Relaxed structures: P-4m2 AlInAs2(100) [zincblende (110)] on I-42d CuGaS2(101)

4 cells of AlInAs2(100) on 3 of CuGaS2(101), with [02-1] along [1-3-1]; the film is strained by −0.6% and −3.9% in the plane and +1.4% along its normal. The learned potential PET-MAD placed the film on the substrate, for up to three pairs of terminations. DFT then relaxed up to 6 Å on each side of the interface, with the rest of the substrate held and the rest of the film rigid, and the same atoms of each slab alone.

The interface (24 Al, 48 As, 30 Cu, 30 Ga, 24 In and 60 S atoms), relaxed in r2SCAN+rVV10:
216
Lattice="7.9583 5.8653 0 -7.9583 5.8653 0 0 0 61.44" pbc="T T F"
S -6.631 5.031 6.938
S -1.326 5.031 6.938
S 3.98 5.031 6.938
S 1.266 2.735 7.925
S -1.387 8.601 7.925
S 3.919 8.601 7.925
Ga -5.686 6.636 8.063
Ga -0.381 6.636 8.063
Ga 4.925 6.636 8.063
Ga -2.661 4.394 8.617
Ga 2.645 4.394 8.617
Ga -0.008 10.259 8.617
S -3.904 6.236 9.346
S 1.401 6.236 9.346
S 6.707 6.236 9.346
Cu 0.099 2.175 9.806
Cu -2.554 8.04 9.806
Cu 2.752 8.04 9.806
S -1.339 3.873 10.447
S 3.967 3.873 10.447
S 1.314 9.738 10.447
Cu -5.339 5.646 11.028
Cu -0.033 5.646 11.028
Cu 5.272 5.646 11.028
S 1.327 1.569 11.64
S -1.326 7.435 11.64
S 3.98 7.435 11.64
Ga -2.653 3.332 12.23
Ga 2.653 3.332 12.23
Ga 0 9.197 12.23
S -3.982 5.098 12.821
S 1.324 5.098 12.821
S 6.629 5.098 12.821
Ga 0 0.999 13.413
Ga -2.653 6.865 13.413
Ga 2.653 6.865 13.413
S -1.326 2.767 14.006
S -3.979 8.632 14.006
S 1.326 8.632 14.006
Cu -5.306 4.532 14.596
Cu 0 4.532 14.596
Cu 5.306 4.532 14.596
S -6.629 6.298 15.187
S -1.324 6.298 15.187
S 3.982 6.298 15.187
Cu -2.653 2.199 15.779
Cu 2.653 2.199 15.779
Cu 0 8.065 15.779
S -3.979 3.964 16.368
S 1.326 3.964 16.368
S -1.326 9.83 16.368
Ga -2.653 5.732 16.961
Ga 2.653 5.732 16.961
Ga 0 11.597 16.961
S -1.329 1.633 17.553
S -3.982 7.498 17.553
S 1.324 7.498 17.553
Ga 0 3.399 18.144
Ga -2.653 9.264 18.144
Ga 2.653 9.264 18.144
S -6.632 5.166 18.738
S -1.326 5.166 18.738
S 3.979 5.166 18.738
Cu -5.306 6.931 19.327
Cu 0 6.932 19.327
Cu 5.306 6.931 19.327
S 1.329 2.832 19.919
S -1.324 8.698 19.919
S 3.982 8.698 19.919
Cu -2.653 4.599 20.51
Cu 2.653 4.599 20.51
Cu 0 10.464 20.51
S -3.979 6.364 21.1
S 1.326 6.364 21.1
S 6.632 6.364 21.1
Ga 0 2.266 21.693
Ga -2.653 8.131 21.693
Ga 2.653 8.131 21.693
S -1.329 4.032 22.285
S 3.977 4.032 22.285
S 1.324 9.898 22.285
Ga -5.306 5.798 22.876
Ga 0 5.798 22.876
Ga 5.306 5.799 22.876
S 1.326 1.701 23.47
S -1.326 7.566 23.47
S 3.979 7.566 23.47
Cu -2.653 3.466 24.059
Cu 2.653 3.466 24.059
Cu 0 9.331 24.059
S -3.979 5.244 24.643
S 1.352 5.233 24.631
S 6.666 5.254 24.613
Cu 2.62 7.034 25.223
Cu 0.103 1.095 25.34
Cu -2.639 6.997 25.26
S -1.287 2.856 25.795
S -4.026 8.717 25.848
S 1.327 8.804 25.828
Ga 5.276 4.644 26.3
Ga 0.051 4.614 26.398
Ga -5.296 4.691 26.43
S -1.244 6.418 26.975
S 3.968 6.412 26.95
S -6.624 6.401 27.226
Ga -2.659 2.311 27.545
Ga -0.031 8.247 27.598
Ga 2.742 2.276 27.756
S -3.799 4.207 28.075
S -1.38 10.042 28.071
S 1.3 4.027 28.23
Cu 2.77 5.718 28.721
Cu -2.314 5.834 28.9
Cu 7.84 5.917 28.952
S 1.457 7.708 29.241
S -3.622 7.788 29.395
S -1.563 1.812 29.478
Cu -0.548 3.797 29.537
Cu 2.638 9.501 29.61
Cu 4.791 4.171 29.652
As -1.014 5.482 31.047
As 3.248 5.404 31.085
Al 1.104 6.667 31.247
As -0.926 10.834 31.177
As -5.023 5.111 31.332
Al -3.185 6.633 31.36
Al 5.304 6.67 31.365
Al -7.012 6.295 31.797
In 3.14 3.841 33.214
In -0.969 3.931 33.209
As -2.815 2.151 33.396
As 1.053 2.271 33.357
As 1.123 7.856 33.396
As -2.929 7.968 33.388
In -0.846 9.504 33.406
In -4.892 3.673 33.455
Al 1.082 0.875 35.44
As -0.912 5.299 35.438
As 3.111 5.277 35.416
As 7.088 5.282 35.438
As -4.904 5.31 35.474
Al 1.104 6.635 35.496
Al -2.908 6.68 35.478
Al 5.103 6.681 35.462
As 1.097 2.119 37.552
In -4.871 3.764 37.552
In -0.892 3.764 37.552
In 3.087 3.764 37.552
As -2.882 7.984 37.552
As 1.098 7.984 37.552
As 5.077 7.984 37.552
In -0.892 9.629 37.552
Al 1.097 0.828 39.65
As -4.872 5.303 39.65
As -0.893 5.303 39.65
As 3.086 5.303 39.65
As 7.065 5.303 39.65
Al -2.882 6.693 39.65
Al 1.097 6.693 39.65
Al 5.076 6.693 39.65
As 1.097 2.119 41.747
In -4.871 3.764 41.748
In -0.892 3.764 41.748
In 3.087 3.764 41.748
As -2.882 7.984 41.747
As 1.098 7.984 41.747
As 5.077 7.984 41.747
In -0.892 9.629 41.748
Al 1.097 0.828 43.845
As -4.872 5.303 43.845
As -0.893 5.303 43.845
As 3.086 5.303 43.845
As 7.065 5.303 43.845
Al -2.882 6.693 43.845
Al 1.097 6.693 43.845
Al 5.076 6.693 43.845
As 1.097 2.119 45.943
In -4.871 3.764 45.943
In -0.892 3.764 45.943
In 3.087 3.764 45.943
As -2.882 7.984 45.943
As 1.098 7.984 45.943
As 5.077 7.984 45.943
In -0.892 9.629 45.943
Al 1.097 0.828 48.041
As -4.872 5.303 48.041
As -0.893 5.303 48.041
As 3.086 5.303 48.041
As 7.065 5.303 48.041
Al -2.882 6.693 48.041
Al 1.097 6.693 48.041
Al 5.076 6.693 48.041
In -4.867 3.746 50.109
In -0.888 3.746 50.109
In 3.091 3.746 50.109
In -0.888 9.611 50.109
As 1.101 2.085 50.154
As -2.878 7.951 50.154
As 1.101 7.951 50.154
As 5.08 7.951 50.154
As -4.871 5.3 52.219
As -0.892 5.3 52.219
As 3.087 5.3 52.219
As 7.066 5.3 52.219
Al 1.098 0.828 52.306
Al -2.881 6.693 52.306
Al 1.098 6.693 52.306
Al 5.077 6.693 52.306
In -0.894 3.315 53.845
In 3.086 3.314 53.845
In -0.894 9.18 53.845
In 3.086 9.18 53.845
As 1.096 1.878 54.528
As -2.883 7.743 54.528
As 1.096 7.743 54.528
As 5.075 7.743 54.528

The strained slab of P-4m2 AlInAs2(100) [zincblende (110)] alone (24 Al, 48 As and 24 In atoms), relaxed in r2SCAN+rVV10:
96
Lattice="7.9583 5.8653 0 -7.9583 5.8653 0 0 0 38.4" pbc="T T F"
As -4.867 5.15 7.397
As -0.888 5.15 7.398
As 3.091 5.15 7.397
As -0.888 11.015 7.397
Al -6.857 6.264 8.197
Al -2.878 6.264 8.197
Al 1.102 6.264 8.197
Al 5.081 6.264 8.197
In -4.866 3.793 9.674
In -0.887 3.793 9.674
In 3.092 3.793 9.674
In -0.887 9.658 9.674
As -2.876 2.136 9.885
As 1.103 2.136 9.885
As -2.876 8.002 9.885
As 1.103 8.002 9.885
As -4.866 5.261 11.876
As -0.887 5.261 11.876
As 3.092 5.261 11.876
As 7.071 5.261 11.876
Al -6.856 6.666 11.953
Al -2.877 6.666 11.953
Al 1.102 6.666 11.953
Al 5.082 6.666 11.953
As 1.103 2.111 14.015
In -4.866 3.756 14.016
In -0.887 3.756 14.016
In 3.092 3.755 14.016
As -2.876 7.976 14.015
As 1.103 7.976 14.015
As 5.082 7.976 14.015
In -0.887 9.621 14.016
Al 1.102 0.819 16.113
As -4.867 5.295 16.113
As -0.887 5.295 16.113
As 3.092 5.295 16.113
As 7.071 5.295 16.113
Al -2.877 6.684 16.113
Al 1.102 6.684 16.113
Al 5.081 6.684 16.113
As 1.103 2.111 18.211
In -4.866 3.756 18.211
In -0.887 3.756 18.211
In 3.092 3.755 18.211
As -2.876 7.976 18.211
As 1.103 7.976 18.211
As 5.082 7.976 18.211
In -0.887 9.621 18.211
Al 1.102 0.819 20.308
As -4.867 5.295 20.309
As -0.887 5.295 20.309
As 3.092 5.295 20.309
As 7.071 5.295 20.309
Al -2.877 6.684 20.308
Al 1.102 6.684 20.308
Al 5.081 6.684 20.308
As 1.103 2.111 22.406
In -4.866 3.756 22.407
In -0.887 3.756 22.407
In 3.092 3.755 22.407
As -2.876 7.976 22.406
As 1.103 7.976 22.406
As 5.082 7.976 22.406
In -0.887 9.621 22.407
Al 1.102 0.819 24.504
As -4.867 5.295 24.504
As -0.887 5.295 24.504
As 3.092 5.295 24.504
As 7.071 5.295 24.504
Al -2.877 6.684 24.504
Al 1.102 6.684 24.504
Al 5.081 6.684 24.504
As 1.107 2.077 26.618
In -4.862 3.738 26.572
In -0.882 3.738 26.572
In 3.097 3.738 26.572
As -2.873 7.942 26.618
As 1.107 7.942 26.618
As 5.086 7.942 26.618
In -0.882 9.603 26.572
As -4.866 5.292 28.682
As -0.887 5.292 28.682
As 3.092 5.292 28.682
As 7.072 5.292 28.682
Al 1.103 0.82 28.77
Al -2.876 6.685 28.77
Al 1.103 6.685 28.77
Al 5.082 6.685 28.77
In -0.888 3.306 30.309
In 3.091 3.306 30.309
In -0.888 9.171 30.309
In 3.091 9.171 30.309
As 1.101 1.869 30.991
As -2.878 7.735 30.991
As 1.101 7.735 30.991
As 5.08 7.735 30.991

The interface (24 Al, 48 As, 30 Cu, 30 Ga, 24 In and 60 S atoms), relaxed in r2SCAN+rVV10:
216
Lattice="7.9583 5.8653 0 -7.9583 5.8653 0 0 0 61.44" pbc="T T F"
S -1.647 1.563 6.973
S -4.299 7.428 6.973
S 1.006 7.428 6.973
Cu -0.073 0.267 7.527
Cu -2.726 6.132 7.527
Cu 2.58 6.132 7.527
Cu -0.305 2.854 8.179
Cu -2.958 8.719 8.179
Cu 2.348 8.719 8.179
S -6.537 4.95 8.479
S -1.231 4.95 8.479
S 4.074 4.95 8.479
Ga -5.22 6.821 8.93
Ga 0.085 6.821 8.93
Ga 5.391 6.821 8.93
S 1.361 2.685 9.636
S -1.292 8.55 9.636
S 4.013 8.55 9.636
Ga -2.66 4.486 10.225
Ga 2.645 4.486 10.225
Ga -0.008 10.351 10.225
S -3.987 6.245 10.81
S 1.318 6.245 10.81
S 6.624 6.245 10.81
Cu 0.001 2.138 11.387
Cu -2.652 8.004 11.387
Cu 2.654 8.004 11.387
S -1.324 3.899 11.986
S 3.982 3.899 11.986
S 1.329 9.764 11.986
Cu -5.306 5.665 12.578
Cu 0 5.665 12.578
Cu 5.306 5.665 12.578
S 1.326 1.565 13.167
S -1.326 7.43 13.167
S 3.979 7.43 13.167
Ga -2.653 3.332 13.761
Ga 2.653 3.332 13.761
Ga 0 9.197 13.761
S -3.982 5.098 14.352
S 1.324 5.098 14.352
S 6.629 5.098 14.352
Ga 0 0.999 14.944
Ga -2.653 6.865 14.944
Ga 2.653 6.865 14.944
S -1.326 2.767 15.537
S -3.979 8.632 15.537
S 1.326 8.632 15.537
Cu -5.306 4.532 16.127
Cu 0 4.532 16.127
Cu 5.306 4.532 16.127
S -6.629 6.298 16.718
S -1.324 6.298 16.718
S 3.982 6.298 16.718
Cu -2.653 2.199 17.31
Cu 2.653 2.199 17.31
Cu 0 8.065 17.31
S -3.979 3.964 17.899
S 1.326 3.964 17.899
S -1.326 9.83 17.899
Ga -2.653 5.732 18.493
Ga 2.653 5.732 18.493
Ga 0 11.597 18.493
S -1.329 1.633 19.084
S -3.982 7.498 19.084
S 1.324 7.498 19.084
Ga 0 3.399 19.675
Ga -2.653 9.264 19.675
Ga 2.653 9.264 19.675
S -6.632 5.166 20.269
S -1.326 5.166 20.269
S 3.979 5.166 20.269
Cu -5.306 6.931 20.859
Cu 0 6.932 20.859
Cu 5.306 6.931 20.859
S 1.329 2.832 21.45
S -1.324 8.698 21.45
S 3.982 8.698 21.45
Cu -2.653 4.599 22.041
Cu 2.653 4.599 22.041
Cu 0 10.464 22.041
S -3.979 6.364 22.631
S 1.326 6.364 22.631
S 6.632 6.364 22.631
Ga 0 2.266 23.224
Ga -2.653 8.131 23.224
Ga 2.653 8.131 23.224
S -1.329 4.032 23.816
S 3.977 4.032 23.816
S 1.324 9.898 23.816
Ga -5.291 5.799 24.416
Ga -0.009 5.798 24.403
Ga 5.288 5.805 24.383
S 1.336 1.721 24.975
S -1.343 7.548 25.034
S 4.003 7.589 24.996
Cu -0.074 9.368 25.541
Cu -2.543 3.422 25.658
Cu 2.761 3.395 25.659
S -3.883 5.221 26.133
S 1.357 5.164 26.125
S 6.59 5.27 26.165
Cu -0.136 1.239 26.664
Cu 2.593 6.98 26.674
Cu -2.618 6.998 26.886
S 1.333 8.796 27.234
S -3.959 8.723 27.487
S -1.331 2.971 27.565
Ga -5.35 4.763 27.802
Ga 5.234 4.702 27.919
Ga 0.192 4.685 28.008
S -6.605 6.507 28.247
S 3.86 6.475 28.471
S -1.155 6.421 28.641
Ga 0.199 8.364 29.128
Ga -2.782 2.42 29.291
Ga 2.681 2.153 29.433
S -4.274 4.172 29.72
S -1.294 10.058 29.662
S 1.581 4.231 29.789
Al 2.97 5.931 30.778
Al -1.104 6.25 31.11
As -3.241 7.425 31.119
As 1.058 7.443 31.162
As 1.245 1.134 31.339
Al 7.154 5.73 31.328
As 5.162 7.113 31.367
Al -4.745 5.611 31.581
As -0.914 4.659 33.104
As 2.994 4.745 33.129
In 1.11 2.958 33.205
In -3.067 8.861 33.282
In -2.745 2.861 33.411
In 1.065 8.776 33.408
As -0.945 10.358 33.417
As -4.807 4.372 33.604
Al -0.96 5.83 35.343
As 1.061 1.453 35.375
Al 3.053 5.832 35.359
Al 7.083 5.856 35.446
As 1.047 7.187 35.441
As -2.919 7.287 35.374
Al -4.91 5.916 35.48
As 5.074 7.187 35.47
In -2.915 2.92 37.509
In 1.065 2.92 37.509
As -4.904 4.565 37.508
As -0.925 4.565 37.508
As 3.054 4.565 37.508
In -2.915 8.785 37.509
In 1.065 8.785 37.509
As -0.925 10.43 37.508
As 1.064 1.38 39.606
Al -4.905 5.856 39.606
Al -0.926 5.856 39.606
Al 3.054 5.856 39.606
Al 7.033 5.856 39.606
As -2.915 7.245 39.606
As 1.064 7.245 39.606
As 5.043 7.245 39.606
In -2.915 2.92 41.704
In 1.065 2.92 41.704
As -4.904 4.565 41.704
As -0.925 4.565 41.704
As 3.054 4.565 41.704
In -2.915 8.785 41.704
In 1.065 8.785 41.704
As -0.925 10.43 41.704
As 1.064 1.38 43.802
Al -4.905 5.856 43.802
Al -0.926 5.856 43.802
Al 3.054 5.856 43.802
Al 7.033 5.856 43.802
As -2.915 7.245 43.802
As 1.064 7.245 43.802
As 5.043 7.245 43.802
In -2.915 2.92 45.9
In 1.065 2.92 45.9
As -4.904 4.565 45.899
As -0.925 4.565 45.899
As 3.054 4.565 45.899
In -2.915 8.785 45.9
In 1.065 8.785 45.9
As -0.925 10.43 45.899
As 1.064 1.38 47.997
Al -4.905 5.856 47.997
Al -0.926 5.856 47.997
Al 3.054 5.856 47.997
Al 7.033 5.856 47.997
As -2.915 7.245 47.997
As 1.064 7.245 47.997
As 5.043 7.245 47.997
In -2.91 2.937 50.065
In 1.069 2.937 50.065
As -4.9 4.598 50.111
As -0.921 4.598 50.111
As 3.058 4.598 50.111
In -2.91 8.803 50.065
In 1.069 8.803 50.065
As -0.921 10.463 50.111
As 1.065 1.383 52.175
As -2.914 7.249 52.175
As 1.065 7.249 52.175
As 5.044 7.249 52.175
Al -4.904 5.855 52.263
Al -0.924 5.855 52.263
Al 3.055 5.855 52.263
Al 7.034 5.855 52.263
In -2.916 3.369 53.802
In 1.063 3.369 53.802
In -2.916 9.234 53.802
In 1.063 9.234 53.802
As -4.906 4.806 54.484
As -0.927 4.806 54.484
As 3.052 4.806 54.484
As -0.927 10.671 54.484

The interface (24 Al, 48 As, 30 Cu, 30 Ga, 24 In and 60 S atoms), relaxed in r2SCAN+rVV10:
216
Lattice="7.9583 5.8653 0 -7.9583 5.8653 0 0 0 61.44" pbc="T T F"
S -6.631 5.031 6.79
S -1.326 5.031 6.79
S 3.98 5.031 6.79
S 1.266 2.735 7.777
S -1.387 8.601 7.777
S 3.919 8.601 7.777
Ga -5.686 6.636 7.916
Ga -0.381 6.636 7.916
Ga 4.925 6.636 7.916
Ga -2.661 4.394 8.47
Ga 2.645 4.394 8.47
Ga -0.008 10.259 8.47
S -3.904 6.236 9.198
S 1.401 6.236 9.198
S 6.707 6.236 9.198
Cu 0.099 2.175 9.659
Cu -2.554 8.04 9.659
Cu 2.752 8.04 9.659
S -1.339 3.873 10.3
S 3.967 3.873 10.3
S 1.314 9.738 10.3
Cu -5.339 5.646 10.881
Cu -0.033 5.646 10.881
Cu 5.272 5.646 10.881
S 1.327 1.569 11.493
S -1.326 7.435 11.493
S 3.98 7.435 11.493
Ga -2.653 3.332 12.082
Ga 2.653 3.332 12.082
Ga 0 9.197 12.082
S -3.982 5.098 12.674
S 1.324 5.098 12.674
S 6.629 5.098 12.674
Ga 0 0.999 13.265
Ga -2.653 6.865 13.265
Ga 2.653 6.865 13.265
S -1.326 2.767 13.859
S -3.979 8.632 13.859
S 1.326 8.632 13.859
Cu -5.306 4.532 14.448
Cu 0 4.532 14.448
Cu 5.306 4.532 14.448
S -6.629 6.298 15.04
S -1.324 6.298 15.04
S 3.982 6.298 15.04
Cu -2.653 2.199 15.631
Cu 2.653 2.199 15.631
Cu 0 8.065 15.631
S -3.979 3.964 16.22
S 1.326 3.964 16.22
S -1.326 9.83 16.22
Ga -2.653 5.732 16.814
Ga 2.653 5.732 16.814
Ga 0 11.597 16.814
S -1.329 1.633 17.405
S -3.982 7.498 17.405
S 1.324 7.498 17.405
Ga 0 3.399 17.997
Ga -2.653 9.264 17.997
Ga 2.653 9.264 17.997
S -6.632 5.166 18.591
S -1.326 5.166 18.591
S 3.979 5.166 18.591
Cu -5.306 6.931 19.18
Cu 0 6.932 19.18
Cu 5.306 6.931 19.18
S 1.329 2.832 19.771
S -1.324 8.698 19.771
S 3.982 8.698 19.771
Cu -2.653 4.599 20.363
Cu 2.653 4.599 20.363
Cu 0 10.464 20.363
S -3.979 6.364 20.952
S 1.326 6.364 20.952
S 6.632 6.364 20.952
Ga 0 2.266 21.546
Ga -2.653 8.131 21.546
Ga 2.653 8.131 21.546
S -1.329 4.032 22.137
S 3.977 4.032 22.137
S 1.324 9.898 22.137
Ga -5.306 5.798 22.729
Ga 0 5.798 22.729
Ga 5.306 5.799 22.729
S 1.326 1.701 23.323
S -1.326 7.566 23.323
S 3.979 7.566 23.323
Cu -2.653 3.466 23.912
Cu 2.653 3.466 23.912
Cu 0 9.331 23.912
S -3.964 5.229 24.491
S 1.343 5.247 24.482
S 6.652 5.25 24.491
Cu 0.016 1.147 25.122
Cu -2.609 6.966 25.122
Cu 2.714 6.974 25.147
S -3.923 8.763 25.627
S -1.352 2.895 25.688
S 1.32 8.714 25.651
Ga -5.309 4.623 26.23
Ga -0.017 4.656 26.215
Ga 5.345 4.656 26.267
S -6.591 6.407 26.862
S -1.357 6.367 26.941
S 4.064 6.453 26.93
Ga 2.706 2.323 27.391
Ga 0.01 8.151 27.446
Ga -2.589 2.37 27.564
S 1.436 4.161 27.882
S -1.224 9.998 28.002
S -4.102 4.046 28.08
Cu 2.381 6.159 28.341
Cu -2.77 5.822 28.639
Cu -7.734 5.764 28.742
S -1.074 1.849 29.169
S -4 7.685 29.186
S 1.081 7.616 29.39
Cu 2.018 9.669 29.42
Cu -2.752 9.445 29.515
Cu 0.241 3.533 29.673
As -2.789 5.015 31.101
As -6.816 5.208 31.097
As 5.096 4.988 31.32
As 1.073 4.76 31.445
In -0.756 6.557 31.427
In -4.745 6.682 31.444
In -0.977 0.812 31.5
In 3.001 6.429 31.463
As 3.138 8.356 33.223
Al 1.142 9.765 33.228
Al -2.783 3.891 33.279
As -0.828 8.355 33.306
Al 5.092 3.829 33.445
As -0.872 2.418 33.493
As 3.15 2.406 33.476
Al 1.145 3.747 33.594
As -6.8 5.061 35.435
In -0.853 6.796 35.433
In 3.146 6.843 35.407
In -0.839 0.83 35.535
As -2.803 5.08 35.457
As 5.09 5.124 35.517
In -4.803 6.698 35.526
As 1.162 5.177 35.555
As -0.837 2.427 37.579
As 3.142 2.427 37.579
Al -2.826 3.816 37.578
Al 1.153 3.816 37.578
Al 5.132 3.816 37.578
As -0.837 8.292 37.579
As 3.142 8.292 37.579
Al 1.153 9.681 37.578
In -0.836 0.887 39.676
As -6.805 5.107 39.676
As -2.826 5.107 39.676
As 1.153 5.107 39.676
As 5.133 5.107 39.676
In -4.816 6.752 39.676
In -0.836 6.752 39.676
In 3.143 6.752 39.676
As -0.837 2.427 41.774
As 3.142 2.427 41.774
Al -2.826 3.816 41.774
Al 1.153 3.816 41.774
Al 5.132 3.816 41.774
As -0.837 8.292 41.774
As 3.142 8.292 41.774
Al 1.153 9.681 41.774
In -0.836 0.887 43.872
As -6.805 5.107 43.871
As -2.826 5.107 43.871
As 1.153 5.107 43.871
As 5.133 5.107 43.871
In -4.816 6.752 43.872
In -0.836 6.752 43.872
In 3.143 6.752 43.872
As -0.837 2.427 45.969
As 3.142 2.427 45.969
Al -2.826 3.816 45.969
Al 1.153 3.816 45.969
Al 5.132 3.816 45.969
As -0.837 8.292 45.969
As 3.142 8.292 45.969
Al 1.153 9.681 45.969
In -0.836 0.887 48.067
As -6.805 5.107 48.067
As -2.826 5.107 48.067
As 1.153 5.107 48.067
As 5.133 5.107 48.067
In -4.816 6.752 48.067
In -0.836 6.752 48.067
In 3.143 6.752 48.067
Al -2.827 3.796 50.13
Al 1.152 3.796 50.13
Al 5.131 3.796 50.13
Al 1.152 9.661 50.13
As -0.837 2.398 50.197
As 3.142 2.398 50.197
As -0.837 8.263 50.197
As 3.142 8.263 50.197
As -6.805 5.127 52.192
As -2.825 5.127 52.192
As 1.154 5.127 52.192
As 5.133 5.127 52.192
In -0.835 0.925 52.402
In -4.814 6.79 52.402
In -0.835 6.79 52.402
In 3.144 6.79 52.402
Al -2.829 3.402 53.89
Al 1.15 3.402 53.89
Al -2.829 9.267 53.89
Al 1.15 9.267 53.89
As -0.84 2.286 54.673
As -4.819 8.152 54.673
As -0.84 8.152 54.673
As 3.14 8.152 54.673

The strained slab of P-4m2 AlInAs2(100) [zincblende (110)] alone (24 Al, 48 As and 24 In atoms), relaxed in r2SCAN+rVV10:
96
Lattice="7.9583 5.8653 0 -7.9583 5.8653 0 0 0 38.4" pbc="T T F"
As -2.83 4.867 7.409
As 1.15 4.867 7.411
As 5.129 4.867 7.409
As 1.15 10.733 7.409
In -4.818 6.304 8.089
In -0.839 6.303 8.09
In 3.14 6.303 8.091
In 7.118 6.304 8.09
Al -2.827 3.816 9.63
Al 1.152 3.816 9.631
Al 5.131 3.816 9.631
Al 1.152 9.682 9.631
As -0.838 2.422 9.717
As 3.141 2.422 9.717
As -0.838 8.288 9.717
As 3.14 8.287 9.718
In -0.834 0.869 11.828
As -6.803 5.073 11.784
As -2.824 5.072 11.784
As 1.156 5.073 11.784
As 5.135 5.073 11.784
In -4.812 6.734 11.828
In -0.833 6.734 11.828
In 3.145 6.734 11.828
As -0.838 2.425 13.896
As 3.141 2.425 13.896
Al -2.828 3.814 13.896
Al 1.151 3.814 13.896
Al 5.13 3.814 13.896
As -0.838 8.29 13.896
As 3.141 8.29 13.896
Al 1.151 9.68 13.896
In -0.838 0.885 15.994
As -6.806 5.106 15.994
As -2.827 5.106 15.994
As 1.152 5.106 15.994
As 5.131 5.106 15.994
In -4.817 6.751 15.994
In -0.838 6.751 15.994
In 3.141 6.751 15.994
As -0.838 2.425 18.092
As 3.141 2.425 18.092
Al -2.828 3.814 18.092
Al 1.151 3.814 18.092
Al 5.13 3.814 18.092
As -0.838 8.29 18.092
As 3.141 8.29 18.092
Al 1.151 9.68 18.092
In -0.838 0.885 20.19
As -6.806 5.106 20.189
As -2.827 5.106 20.189
As 1.152 5.106 20.189
As 5.131 5.106 20.189
In -4.817 6.751 20.19
In -0.838 6.751 20.19
In 3.141 6.751 20.19
As -0.838 2.425 22.287
As 3.141 2.425 22.287
Al -2.828 3.814 22.287
Al 1.151 3.814 22.287
Al 5.13 3.814 22.287
As -0.838 8.29 22.287
As 3.141 8.29 22.287
Al 1.151 9.68 22.287
In -0.838 0.885 24.385
As -6.806 5.106 24.385
As -2.827 5.106 24.385
As 1.152 5.106 24.385
As 5.131 5.106 24.385
In -4.817 6.751 24.385
In -0.838 6.751 24.385
In 3.141 6.751 24.385
Al -2.829 3.794 26.448
Al 1.151 3.794 26.448
Al 5.13 3.794 26.448
Al 1.151 9.659 26.448
As -0.839 2.396 26.515
As 3.14 2.396 26.515
As -0.839 8.261 26.515
As 3.14 8.261 26.515
As -6.806 5.125 28.51
As -2.827 5.125 28.51
As 1.152 5.125 28.51
As 5.131 5.125 28.51
In -0.836 0.923 28.72
In -4.815 6.788 28.72
In -0.836 6.788 28.72
In 3.143 6.788 28.72
Al -2.831 3.4 30.207
Al 1.148 3.4 30.207
Al -2.831 9.266 30.207
Al 1.148 9.266 30.207
As -0.841 2.285 30.991
As -4.82 8.15 30.991
As -0.841 8.15 30.991
As 3.138 8.15 30.991
